Relaxed structures from a DFT study of Mo(cyclo[CCHCHCHCHCH])(C6H6) adsorbed on Mo/N-terminated β-Mo2N(001)

They can include metastable forms and reference structures, such as a clean host or a free molecule. Learned potentials proposed many of the starting structures, and made any amorphous part.

A slab (C12H11Mo109N54, net moment 0.5 μB), relaxed in rev-vdW-DF2 with the first 108 atoms held:
186
Lattice="12.7318 0 0 0 12.7318 0 0 0 27.5" pbc="T T F"
Mo 2.132 0 6
Mo 6.376 0 6
Mo 10.62 0 6
Mo 2.132 4.244 6
Mo 6.376 4.244 6
Mo 10.62 4.244 6
Mo 2.132 8.488 6
Mo 6.376 8.488 6
Mo 10.62 8.488 6
N 0.01 0 6.094
N 4.254 0 6.094
N 8.498 0 6.094
N 0.01 4.244 6.094
N 4.254 4.244 6.094
N 8.498 4.244 6.094
N 0.01 8.488 6.094
N 4.254 8.488 6.094
N 8.498 8.488 6.094
Mo 0.01 2.122 6.189
Mo 4.254 2.122 6.189
Mo 8.498 2.122 6.189
Mo 0.01 6.366 6.189
Mo 4.254 6.366 6.189
Mo 8.498 6.366 6.189
Mo 0.01 10.61 6.189
Mo 4.254 10.61 6.189
Mo 8.498 10.61 6.189
Mo 2.132 2.122 7.997
Mo 6.376 2.122 7.997
Mo 10.62 2.122 7.997
Mo 2.132 6.366 7.997
Mo 6.376 6.366 7.997
Mo 10.62 6.366 7.997
Mo 2.132 10.61 7.997
Mo 6.376 10.61 7.997
Mo 10.62 10.61 7.997
N 2.132 0 8.091
N 6.376 0 8.091
N 10.62 0 8.091
N 2.132 4.244 8.091
N 6.376 4.244 8.091
N 10.62 4.244 8.091
N 2.132 8.488 8.091
N 6.376 8.488 8.091
N 10.62 8.488 8.091
Mo 0.01 0 8.185
Mo 4.254 0 8.185
Mo 8.498 0 8.185
Mo 0.01 4.244 8.185
Mo 4.254 4.244 8.185
Mo 8.498 4.244 8.185
Mo 0.01 8.488 8.185
Mo 4.254 8.488 8.185
Mo 8.498 8.488 8.185
Mo 0.01 2.122 9.993
Mo 4.254 2.122 9.993
Mo 8.498 2.122 9.993
Mo 0.01 6.366 9.993
Mo 4.254 6.366 9.993
Mo 8.498 6.366 9.993
Mo 0.01 10.61 9.993
Mo 4.254 10.61 9.993
Mo 8.498 10.61 9.993
N 2.132 2.122 10.088
N 6.376 2.122 10.088
N 10.62 2.122 10.088
N 2.132 6.366 10.088
N 6.376 6.366 10.088
N 10.62 6.366 10.088
N 2.132 10.61 10.088
N 6.376 10.61 10.088
N 10.62 10.61 10.088
Mo 2.132 0 10.182
Mo 6.376 0 10.182
Mo 10.62 0 10.182
Mo 2.132 4.244 10.182
Mo 6.376 4.244 10.182
Mo 10.62 4.244 10.182
Mo 2.132 8.488 10.182
Mo 6.376 8.488 10.182
Mo 10.62 8.488 10.182
Mo 0.01 0 11.99
Mo 4.254 0 11.99
Mo 8.498 0 11.99
Mo 0.01 4.244 11.99
Mo 4.254 4.244 11.99
Mo 8.498 4.244 11.99
Mo 0.01 8.488 11.99
Mo 4.254 8.488 11.99
Mo 8.498 8.488 11.99
N 0.01 2.122 12.084
N 4.254 2.122 12.084
N 8.498 2.122 12.084
N 0.01 6.366 12.084
N 4.254 6.366 12.084
N 8.498 6.366 12.084
N 0.01 10.61 12.084
N 4.254 10.61 12.084
N 8.498 10.61 12.084
Mo 2.132 2.122 12.178
Mo 6.376 2.122 12.178
Mo 10.62 2.122 12.178
Mo 2.132 6.366 12.178
Mo 6.376 6.366 12.178
Mo 10.62 6.366 12.178
Mo 2.132 10.61 12.178
Mo 6.376 10.61 12.178
Mo 10.62 10.61 12.178
N 4.257 0.014 14.029
N 0.004 4.226 14.03
N 4.24 4.259 14.041
N 8.496 8.489 14.047
N 0.023 12.714 14.043
Mo 2.145 0.041 14.108
Mo 6.364 0.005 14.144
N 8.501 -0.001 14.061
Mo 2.11 4.205 14.108
N 8.494 4.247 14.058
Mo 6.378 4.263 14.147
N 0.021 8.487 14.082
Mo 2.127 8.504 14.056
N 4.238 8.492 14.089
Mo 10.653 8.522 14.145
Mo 10.616 12.719 14.149
Mo 0.037 2.12 14.238
Mo 4.216 2.125 14.246
Mo 10.639 4.23 14.15
Mo 0.006 6.366 14.227
Mo 4.314 6.368 14.24
Mo 8.431 6.366 14.243
Mo 6.343 8.462 14.152
Mo 4.263 10.6 14.224
Mo 8.555 10.61 14.245
Mo 12.693 10.606 14.244
Mo 8.502 2.122 14.259
Mo 12.691 0.025 16.027
Mo 2.123 2.133 15.981
Mo 6.377 2.107 15.967
Mo 10.61 2.136 15.968
Mo 4.301 4.222 16.026
Mo 6.381 6.339 15.973
Mo 10.656 6.365 15.955
Mo 8.498 8.489 16.032
Mo 6.325 10.615 15.974
Mo 10.615 10.636 15.97
Mo 8.526 0.021 16.055
Mo 8.483 4.22 16.051
Mo 0.043 4.333 16.107
Mo 2.067 6.357 16.082
N 2.131 8.49 16.118
Mo 2.233 10.631 16.125
Mo 4.222 12.667 16.053
N 2.066 0.065 16.234
N 2.196 4.193 16.233
Mo 12.632 8.324 16.175
Mo 4.366 8.641 16.181
N 6.387 0.014 16.274
N 10.611 0.017 16.344
N 6.388 4.227 16.336
N 10.619 4.232 16.288
N 6.46 8.423 16.307
N 10.537 8.556 16.3
C 0.408 5.729 17.657
C 12.128 6.788 17.744
C 4.854 10.165 17.794
C 3.8 11.205 17.778
H 11.048 6.44 17.953
H 5.914 10.538 18.02
H 4.133 12.259 18.097
Mo 2.137 8.466 18.165
H 2.34 5.126 18.511
C 1.605 5.934 18.454
C 2.547 10.859 18.506
C 12.436 7.991 18.561
C 4.553 8.94 18.578
H 1.803 11.66 18.593
H 5.373 8.225 18.701
H 11.622 8.706 18.724
C 1.6 6.826 19.595
C 0.624 7.848 19.668
C 3.646 9.019 19.701
C 2.632 10.005 19.676
H 2.248 6.608 20.445
H 1.989 10.189 20.537
H 0.481 8.434 20.577
H 3.804 8.393 20.581

A slab (C12H11Mo109N54), relaxed in rev-vdW-DF2 with the first 108 atoms held:
186
Lattice="12.7318 0 0 0 12.7318 0 0 0 27.5" pbc="T T F"
Mo 2.132 0 6
Mo 6.376 0 6
Mo 10.62 0 6
Mo 2.132 4.244 6
Mo 6.376 4.244 6
Mo 10.62 4.244 6
Mo 2.132 8.488 6
Mo 6.376 8.488 6
Mo 10.62 8.488 6
N 0.01 0 6.094
N 4.254 0 6.094
N 8.498 0 6.094
N 0.01 4.244 6.094
N 4.254 4.244 6.094
N 8.498 4.244 6.094
N 0.01 8.488 6.094
N 4.254 8.488 6.094
N 8.498 8.488 6.094
Mo 0.01 2.122 6.189
Mo 4.254 2.122 6.189
Mo 8.498 2.122 6.189
Mo 0.01 6.366 6.189
Mo 4.254 6.366 6.189
Mo 8.498 6.366 6.189
Mo 0.01 10.61 6.189
Mo 4.254 10.61 6.189
Mo 8.498 10.61 6.189
Mo 2.132 2.122 7.997
Mo 6.376 2.122 7.997
Mo 10.62 2.122 7.997
Mo 2.132 6.366 7.997
Mo 6.376 6.366 7.997
Mo 10.62 6.366 7.997
Mo 2.132 10.61 7.997
Mo 6.376 10.61 7.997
Mo 10.62 10.61 7.997
N 2.132 0 8.091
N 6.376 0 8.091
N 10.62 0 8.091
N 2.132 4.244 8.091
N 6.376 4.244 8.091
N 10.62 4.244 8.091
N 2.132 8.488 8.091
N 6.376 8.488 8.091
N 10.62 8.488 8.091
Mo 0.01 0 8.185
Mo 4.254 0 8.185
Mo 8.498 0 8.185
Mo 0.01 4.244 8.185
Mo 4.254 4.244 8.185
Mo 8.498 4.244 8.185
Mo 0.01 8.488 8.185
Mo 4.254 8.488 8.185
Mo 8.498 8.488 8.185
Mo 0.01 2.122 9.993
Mo 4.254 2.122 9.993
Mo 8.498 2.122 9.993
Mo 0.01 6.366 9.993
Mo 4.254 6.366 9.993
Mo 8.498 6.366 9.993
Mo 0.01 10.61 9.993
Mo 4.254 10.61 9.993
Mo 8.498 10.61 9.993
N 2.132 2.122 10.088
N 6.376 2.122 10.088
N 10.62 2.122 10.088
N 2.132 6.366 10.088
N 6.376 6.366 10.088
N 10.62 6.366 10.088
N 2.132 10.61 10.088
N 6.376 10.61 10.088
N 10.62 10.61 10.088
Mo 2.132 0 10.182
Mo 6.376 0 10.182
Mo 10.62 0 10.182
Mo 2.132 4.244 10.182
Mo 6.376 4.244 10.182
Mo 10.62 4.244 10.182
Mo 2.132 8.488 10.182
Mo 6.376 8.488 10.182
Mo 10.62 8.488 10.182
Mo 0.01 0 11.99
Mo 4.254 0 11.99
Mo 8.498 0 11.99
Mo 0.01 4.244 11.99
Mo 4.254 4.244 11.99
Mo 8.498 4.244 11.99
Mo 0.01 8.488 11.99
Mo 4.254 8.488 11.99
Mo 8.498 8.488 11.99
N 0.01 2.122 12.084
N 4.254 2.122 12.084
N 8.498 2.122 12.084
N 0.01 6.366 12.084
N 4.254 6.366 12.084
N 8.498 6.366 12.084
N 0.01 10.61 12.084
N 4.254 10.61 12.084
N 8.498 10.61 12.084
Mo 2.132 2.122 12.178
Mo 6.376 2.122 12.178
Mo 10.62 2.122 12.178
Mo 2.132 6.366 12.178
Mo 6.376 6.366 12.178
Mo 10.62 6.366 12.178
Mo 2.132 10.61 12.178
Mo 6.376 10.61 12.178
Mo 10.62 10.61 12.178
Mo 10.62 0.004 13.897
Mo 2.132 4.254 13.934
N 8.496 0.004 14.044
N 4.259 4.235 14.033
N 0.01 8.498 14.046
N 0.011 0.005 14.068
N 4.258 0.001 14.076
N 8.507 4.243 14.076
N 0.014 4.258 14.06
Mo 2.135 8.505 14.144
N 4.253 8.487 14.056
Mo 6.378 8.482 14.146
N 8.5 8.487 14.058
Mo 10.614 8.466 14.143
Mo 6.417 0.013 14.198
Mo 4.361 2.116 14.239
Mo 12.725 2.134 14.241
Mo 6.345 4.229 14.19
Mo 10.655 4.27 14.195
Mo 4.277 6.357 14.237
Mo 2.108 12.68 14.171
Mo 8.47 2.124 14.277
Mo 8.515 6.369 14.274
Mo 12.72 6.385 14.261
Mo 0.042 10.61 14.261
Mo 4.229 10.608 14.267
Mo 8.492 10.617 14.258
N 10.605 0.005 15.899
Mo 6.371 2.122 15.993
Mo 10.614 2.074 16.004
N 2.116 4.209 15.957
Mo 2.126 6.288 15.999
Mo 6.393 6.38 15.973
Mo 10.591 6.403 16.008
Mo 0.006 8.492 16.027
Mo 4.24 8.479 16.042
Mo 8.5 8.507 16.048
Mo 2.154 10.56 15.996
Mo 6.361 10.595 15.969
Mo 10.632 10.671 16.003
Mo 0.094 0.061 16.125
Mo 2.108 2.131 16.094
Mo 4.272 4.299 16.106
Mo 8.471 4.276 16.064
Mo 4.269 12.705 16.064
Mo 8.439 12.705 16.11
Mo 12.614 4.206 16.151
N 2.118 8.456 16.325
N 6.373 8.489 16.316
N 10.625 8.5 16.325
N 2.209 12.616 16.34
N 6.345 0 16.397
N 6.378 4.247 16.376
N 10.516 4.307 16.376
Mo 0.443 2.412 17.823
C 11.806 0.851 18.148
C 10.466 1.479 18.139
C 3.245 5.337 18.175
C 1.845 5.731 18.162
C 10.726 11.276 18.169
C 11.927 12.155 18.189
C 9.285 0.605 18.303
C 3.627 3.95 18.296
C 9.423 11.932 18.317
H 3.984 6.099 18.431
C 0.822 4.712 18.606
H 1.648 6.728 18.581
H 0.118 11.718 18.591
H 8.38 1.045 18.735
H 10.384 2.451 18.653
H 4.638 3.756 18.679
H 10.823 10.331 18.719
H 8.594 11.329 18.697
C 2.61 3.006 18.812
H 12.67 5.162 19.071
H 3.011 2.119 19.311
C 1.38 3.555 19.32
H 0.932 3.183 20.251

A slab (C12H11Mo109N54), relaxed in rev-vdW-DF2 with the first 108 atoms held:
186
Lattice="12.7318 0 0 0 12.7318 0 0 0 27.5" pbc="T T F"
Mo 2.132 0 6
Mo 6.376 0 6
Mo 10.62 0 6
Mo 2.132 4.244 6
Mo 6.376 4.244 6
Mo 10.62 4.244 6
Mo 2.132 8.488 6
Mo 6.376 8.488 6
Mo 10.62 8.488 6
N 0.01 0 6.094
N 4.254 0 6.094
N 8.498 0 6.094
N 0.01 4.244 6.094
N 4.254 4.244 6.094
N 8.498 4.244 6.094
N 0.01 8.488 6.094
N 4.254 8.488 6.094
N 8.498 8.488 6.094
Mo 0.01 2.122 6.189
Mo 4.254 2.122 6.189
Mo 8.498 2.122 6.189
Mo 0.01 6.366 6.189
Mo 4.254 6.366 6.189
Mo 8.498 6.366 6.189
Mo 0.01 10.61 6.189
Mo 4.254 10.61 6.189
Mo 8.498 10.61 6.189
Mo 2.132 2.122 7.997
Mo 6.376 2.122 7.997
Mo 10.62 2.122 7.997
Mo 2.132 6.366 7.997
Mo 6.376 6.366 7.997
Mo 10.62 6.366 7.997
Mo 2.132 10.61 7.997
Mo 6.376 10.61 7.997
Mo 10.62 10.61 7.997
N 2.132 0 8.091
N 6.376 0 8.091
N 10.62 0 8.091
N 2.132 4.244 8.091
N 6.376 4.244 8.091
N 10.62 4.244 8.091
N 2.132 8.488 8.091
N 6.376 8.488 8.091
N 10.62 8.488 8.091
Mo 0.01 0 8.185
Mo 4.254 0 8.185
Mo 8.498 0 8.185
Mo 0.01 4.244 8.185
Mo 4.254 4.244 8.185
Mo 8.498 4.244 8.185
Mo 0.01 8.488 8.185
Mo 4.254 8.488 8.185
Mo 8.498 8.488 8.185
Mo 0.01 2.122 9.993
Mo 4.254 2.122 9.993
Mo 8.498 2.122 9.993
Mo 0.01 6.366 9.993
Mo 4.254 6.366 9.993
Mo 8.498 6.366 9.993
Mo 0.01 10.61 9.993
Mo 4.254 10.61 9.993
Mo 8.498 10.61 9.993
N 2.132 2.122 10.088
N 6.376 2.122 10.088
N 10.62 2.122 10.088
N 2.132 6.366 10.088
N 6.376 6.366 10.088
N 10.62 6.366 10.088
N 2.132 10.61 10.088
N 6.376 10.61 10.088
N 10.62 10.61 10.088
Mo 2.132 0 10.182
Mo 6.376 0 10.182
Mo 10.62 0 10.182
Mo 2.132 4.244 10.182
Mo 6.376 4.244 10.182
Mo 10.62 4.244 10.182
Mo 2.132 8.488 10.182
Mo 6.376 8.488 10.182
Mo 10.62 8.488 10.182
Mo 0.01 0 11.99
Mo 4.254 0 11.99
Mo 8.498 0 11.99
Mo 0.01 4.244 11.99
Mo 4.254 4.244 11.99
Mo 8.498 4.244 11.99
Mo 0.01 8.488 11.99
Mo 4.254 8.488 11.99
Mo 8.498 8.488 11.99
N 0.01 2.122 12.084
N 4.254 2.122 12.084
N 8.498 2.122 12.084
N 0.01 6.366 12.084
N 4.254 6.366 12.084
N 8.498 6.366 12.084
N 0.01 10.61 12.084
N 4.254 10.61 12.084
N 8.498 10.61 12.084
Mo 2.132 2.122 12.178
Mo 6.376 2.122 12.178
Mo 10.62 2.122 12.178
Mo 2.132 6.366 12.178
Mo 6.376 6.366 12.178
Mo 10.62 6.366 12.178
Mo 2.132 10.61 12.178
Mo 6.376 10.61 12.178
Mo 10.62 10.61 12.178
Mo 2.133 4.244 13.894
N 8.497 0.016 14.048
N 4.255 4.24 14.042
N 0.019 8.46 14.036
N 0.014 4.237 14.056
N 8.49 4.254 14.067
Mo 10.644 4.298 14.132
N 4.254 8.485 14.062
N 8.505 8.504 14.054
Mo 10.623 8.482 14.128
N 0.012 12.704 14.07
N 4.243 12.728 14.059
Mo 10.636 12.728 14.127
Mo 6.387 0.01 14.153
Mo 0.016 2.112 14.215
Mo 8.397 2.13 14.22
Mo 6.331 4.231 14.191
Mo 12.703 6.369 14.25
Mo 2.119 8.497 14.165
Mo 6.374 8.503 14.151
Mo 0.012 10.59 14.212
Mo 8.472 10.614 14.243
Mo 2.113 12.712 14.161
Mo 4.283 2.123 14.268
Mo 4.245 6.365 14.258
Mo 8.531 6.369 14.263
Mo 4.283 10.604 14.259
N 2.119 4.245 15.899
Mo 6.4 2.12 15.983
Mo 2.131 2.181 16.005
Mo 2.095 6.311 16.003
Mo 6.396 6.373 15.962
Mo 10.586 6.372 15.988
Mo 8.44 8.486 16.047
Mo 2.124 10.57 16.024
Mo 6.39 10.605 15.968
Mo 4.344 12.71 16.049
Mo 8.488 12.722 16.045
Mo 10.607 2.133 16.051
Mo 12.657 4.135 16.112
Mo 4.285 4.286 16.108
Mo 8.465 4.256 16.056
Mo 4.261 8.48 16.053
Mo 12.703 8.597 16.061
Mo 10.701 10.641 16.092
N 10.619 0.013 16.225
N 10.55 8.446 16.249
Mo 0.259 12.601 16.161
N 10.531 4.304 16.312
N 2.126 8.458 16.313
N 6.346 8.491 16.343
N 2.332 12.728 16.303
N 6.422 -0.001 16.354
N 6.38 4.243 16.383
Mo 12.3 1.764 17.693
C 12.198 10.151 17.801
C 0.572 11.13 17.819
C 2.3 2.78 18.15
H 12.48 9.086 18.116
H 1.6 10.689 18.054
C 0.921 3.311 18.175
C 0.73 4.737 18.201
C 1.882 5.682 18.178
C 3.439 3.714 18.291
C 3.217 5.111 18.32
C 10.919 10.563 18.393
C 0.404 12.425 18.514
H 12.514 5.13 18.591
H 2.454 1.821 18.663
H 4.361 3.33 18.74
H 4.015 5.763 18.682
H 1.728 6.632 18.706
H 10.195 9.785 18.653
H 1.325 0.098 18.948
C 10.819 11.795 19.095
C 11.875 12.698 19.204
H 9.881 12.012 19.614
H 11.85 0.719 20.007
